Relaxed structures from a DFT study of the gas-phase reaction NH3 + SiF(OSiH3)3 → HF + Si(NH2)(OSiH3)3; second reactant: a molecular model of a fluoride, surface modeled: silica

They can include metastable forms and fragments. Learned potentials proposed many of the starting structures.

The products' complex (1 F, 12 H, 1 N, 3 O and 4 Si atoms, singlet), relaxed in ωB97X-D3(BJ):
21
pbc="F F F"
N -1.187 1.17 -1.236
H -2.201 1.197 -1.221
H -0.874 1.346 -2.184
H -0.588 2.301 -0.205
F -0.129 2.761 0.522
Si -0.475 -0.218 -0.459
O -0.837 -1.586 -1.248
Si -0.132 -3.068 -1.387
H 0.911 -3.032 -2.443
H -1.186 -4.04 -1.761
H 0.487 -3.464 -0.097
O 1.128 -0.029 -0.485
Si 2.402 0.948 -0.111
H 3.63 0.17 -0.412
H 2.385 1.31 1.323
H 2.372 2.159 -0.965
O -1.086 -0.289 1.029
Si -1.133 0.447 2.503
H -1.621 -0.568 3.47
H 0.218 0.901 2.903
H -2.085 1.583 2.466
